Relaxed surfaces of TiCrC2 (R-3m)

Miller indices refer to the conventional cell with roughly a = 3.0 Å, c = 14.5 Å. A slab's termination, or an adsorbate's site, needn't be the most stable one. Unless it was free, the lattice is the bulk crystal's, which may come from another functional.

A (10-14) slab (24 C, 12 Cr and 12 Ti atoms), relaxed in r2SCAN+rVV10:
48
Lattice="3.0134 0 0 0 11.8082 0 0 0 25.2499" pbc="T T F"
C 1.507 1.488 7.341
C 1.507 4.589 7.33
C 1.507 7.392 7.341
C 1.507 10.493 7.33
Ti 0 3.021 7.411
Ti 0 8.925 7.411
Cr 0 0.075 7.558
Cr 0 5.979 7.558
C 0 0.118 9.426
C 0 3.002 9.446
C 0 6.023 9.426
C 0 8.906 9.446
Cr 1.507 1.584 9.496
Ti 1.507 4.467 9.53
Cr 1.507 7.488 9.496
Ti 1.507 10.371 9.53
Cr 0 3.014 11.542
Cr 0 8.918 11.542
Ti 0 0.097 11.596
C 1.507 1.606 11.551
C 1.507 4.483 11.621
Ti 0 6.001 11.596
C 1.507 7.51 11.551
C 1.507 10.388 11.621
C 0 3.149 13.629
C 0 9.053 13.629
C 0 0.122 13.699
Ti 1.507 1.632 13.654
Cr 1.507 4.618 13.708
C 0 6.026 13.699
Ti 1.507 7.536 13.654
Cr 1.507 10.522 13.708
Ti 0 3.166 15.72
Ti 0 9.07 15.72
Cr 0 0.144 15.754
C 1.507 1.61 15.824
C 1.507 4.631 15.804
Cr 0 6.048 15.754
C 1.507 7.514 15.824
C 1.507 10.535 15.804
Cr 1.507 1.654 17.692
Cr 1.507 7.558 17.692
Ti 1.507 4.611 17.839
Ti 1.507 10.515 17.839
C 0 0.241 17.909
C 0 3.043 17.92
C 0 6.145 17.909
C 0 8.948 17.92

A (10-14) slab with CrTi beyond the crystal's formula (22 C, 12 Cr and 12 Ti atoms, net moment 2.8 μB), relaxed in r2SCAN+rVV10:
46
Lattice="3.0134 0 0 0 11.8082 0 0 0 25.2499" pbc="T T F"
C 1.507 1.468 7.345
C 1.507 4.591 7.279
C 1.507 10.475 7.344
Ti 0 2.957 7.43
Ti 0 9.116 7.422
Cr 0 5.802 7.473
Cr 0 0.142 7.62
C 0 6.051 9.392
C 0 8.909 9.421
C 0 0.129 9.451
Cr 1.507 1.6 9.508
C 0 3.003 9.463
Ti 1.507 4.503 9.523
Cr 1.507 7.466 9.544
Ti 1.507 10.367 9.568
Cr 0 3.016 11.527
C 1.507 7.507 11.535
Cr 0 8.917 11.537
Ti 0 0.098 11.614
C 1.507 1.612 11.555
C 1.507 4.482 11.609
Ti 0 5.987 11.603
C 1.507 10.388 11.634
Ti 1.507 1.645 13.647
C 0 3.151 13.641
Ti 1.507 7.534 13.636
C 0 9.052 13.616
C 0 0.125 13.715
Cr 1.507 4.617 13.723
C 0 6.021 13.695
Cr 1.507 10.523 13.713
Cr 0 0.166 15.706
Ti 0 3.13 15.727
Cr 0 6.032 15.741
Ti 0 9.074 15.682
C 1.507 4.629 15.787
C 1.507 7.503 15.799
C 1.507 10.532 15.829
C 1.507 1.582 15.858
Cr 1.507 7.491 17.63
Cr 1.507 1.83 17.777
Ti 1.507 4.676 17.82
Ti 1.507 10.325 17.828
C 0 6.165 17.905
C 0 8.965 17.906
C 0 3.041 17.971

A (10-14) slab with Cr2 beyond the crystal's formula (20 C, 12 Cr and 10 Ti atoms, net moment 0.2 μB), relaxed in r2SCAN+rVV10:
42
Lattice="3.0134 0 0 0 11.8082 0 0 0 25.2864" pbc="T T F"
C 0 0.075 7.266
C 0 3.17 7.343
Ti 1.507 1.602 7.46
Cr 1.507 10.715 7.51
Cr 1.507 4.355 7.592
C 1.507 7.371 9.423
C 1.507 10.41 9.418
Cr 0 0.041 9.505
C 1.507 1.528 9.511
C 1.507 4.599 9.464
Ti 0 8.864 9.537
Ti 0 3.021 9.587
Cr 0 6.084 9.695
C 0 0.143 11.55
Cr 1.507 1.586 11.644
C 0 3.016 11.637
Ti 1.507 4.502 11.612
C 0 6.056 11.558
Cr 1.507 7.493 11.634
C 0 8.923 11.568
Ti 1.507 10.44 11.579
C 1.507 7.513 13.649
Cr 0 8.942 13.642
Ti 0 0.089 13.707
C 1.507 1.605 13.718
Cr 0 3.035 13.653
C 1.507 4.472 13.728
Ti 0 6.027 13.674
C 1.507 10.385 13.736
Cr 1.507 4.444 15.592
Ti 1.507 1.665 15.749
Ti 1.507 7.507 15.699
C 0 5.929 15.822
C 0 9 15.775
Cr 1.507 10.488 15.781
C 0 0.119 15.868
C 0 3.158 15.864
Cr 0 6.173 17.694
Ti 0 8.927 17.826
Cr 0 11.621 17.777
C 1.507 7.358 17.943
C 1.507 10.453 18.02
